Relaxed structures: P4/nmm BiOBr(001) on P4mm BaTiO3(100)

1 cell of BiOBr(001) on 1 of BaTiO3(100), with [010] along [010]; the film is strained by +2.9% and +1.3% in the plane and −2.5% along its normal. The learned potential PET-MAD placed the film on the substrate, for up to three pairs of terminations. DFT then relaxed up to 6 Å on each side of the interface, with the rest of the substrate held and the rest of the film rigid, and the same atoms of each slab alone.

The interface (5 Ba, 6 Bi, 6 Br, 21 O and 5 Ti atoms), relaxed in r2SCAN+rVV10:
43
Lattice="3.9762 0 0 0 4.0379 0 0 0 56" pbc="T T F"
O 0.096 1.929 6.837
O 2.035 3.887 6.859
Ti 1.912 2.096 6.97
Ba 3.957 0.009 8.77
O 2.011 1.966 8.85
O 0.048 1.962 10.837
O 2.007 3.935 10.84
Ti 1.919 2.101 10.855
Ba 0 0.013 12.823
O 1.988 1.974 12.823
O 0 1.974 14.811
Ti 1.988 2.087 14.811
O 1.988 3.953 14.811
Ba 0 0.013 16.799
O 1.988 1.974 16.799
O 0 1.974 18.787
Ti 1.988 2.087 18.787
O 1.988 3.953 18.787
O 1.991 1.974 20.743
Ba 3.973 0.009 20.76
O 0.008 1.985 22.783
Ti 1.969 2.07 22.821
O 1.99 3.974 22.788
Ba 3.968 0.015 24.685
O 1.992 1.974 24.691
Br 1.965 4.008 27.821
Bi 3.951 1.989 29.404
O 1.964 1.989 30.601
O 3.952 4.008 30.582
Bi 1.963 4.008 31.813
Br 3.952 1.989 33.296
Br 1.965 4.007 35.792
Bi 3.953 1.988 37.3
O 1.964 1.99 38.523
O 3.953 4.005 38.508
Bi 1.963 4.007 39.732
Br 3.952 1.989 41.236
Br 1.965 4.007 43.732
Bi 3.948 1.988 45.235
O 3.952 4.006 46.44
O 1.963 1.989 46.455
Bi 1.957 4.001 47.656
Br 3.951 1.994 49.21

The strained slab of P4/nmm BiOBr(001) alone (6 Bi, 6 Br and 6 O atoms), relaxed in r2SCAN+rVV10:
18
Lattice="3.9762 0 0 0 4.0379 0 0 0 34.56" pbc="T T F"
Br 1.963 4.01 6.584
Bi 3.949 1.984 8.139
O 3.951 4.009 9.339
O 1.964 1.988 9.354
Bi 1.964 4.005 10.559
Br 3.955 1.989 12.062
Br 1.968 4.008 14.559
Bi 3.956 1.988 16.066
O 1.967 1.99 17.289
O 3.956 4.006 17.274
Bi 1.966 4.008 18.498
Br 3.955 1.989 20.002
Br 1.968 4.008 22.499
Bi 3.951 1.989 24.001
O 1.966 1.99 25.221
O 3.955 4.006 25.206
Bi 1.96 4.002 26.422
Br 3.954 1.995 27.976

The interface (5 Ba, 6 Bi, 6 Br, 21 O and 5 Ti atoms), relaxed in r2SCAN+rVV10:
43
Lattice="3.9762 0 0 0 4.0379 0 0 0 56" pbc="T T F"
Ba 0.01 0.02 7.135
O 1.981 1.968 7.09
O 3.968 1.98 9.001
Ti 2.004 2.074 8.983
O 1.986 3.969 8.993
Ba 0.004 0.014 11.04
O 1.986 1.972 11.03
O 0 1.974 13.001
Ti 1.988 2.087 13.001
O 1.988 3.953 13.001
Ba 0 0.013 14.989
O 1.988 1.974 14.989
O 0 1.974 16.977
Ti 1.988 2.087 16.977
O 1.988 3.953 16.977
Ba 0 0.013 18.965
O 1.988 1.974 18.965
O 0.045 1.97 20.949
Ti 1.923 2.1 20.935
O 2.004 3.941 20.948
O 2.015 1.964 22.939
Ba 3.957 0.011 23.015
Ti 1.909 2.102 24.826
O 0.089 1.939 24.933
O 2.028 3.895 24.925
Br 2.146 1.81 27.667
Bi 0.173 3.808 29.128
O 0.162 1.802 30.336
O 2.153 3.824 30.35
Bi 2.154 1.798 31.557
Br 0.163 3.826 33.062
Br 2.152 1.806 35.558
Bi 0.164 3.825 37.065
O 0.164 1.804 38.273
O 2.152 3.826 38.288
Bi 2.15 1.806 39.497
Br 0.163 3.826 41.002
Br 2.152 1.806 43.498
Bi 0.159 3.825 45
O 0.163 1.805 46.205
O 2.15 3.826 46.22
Bi 2.144 1.8 47.421
Br 0.162 3.831 48.975
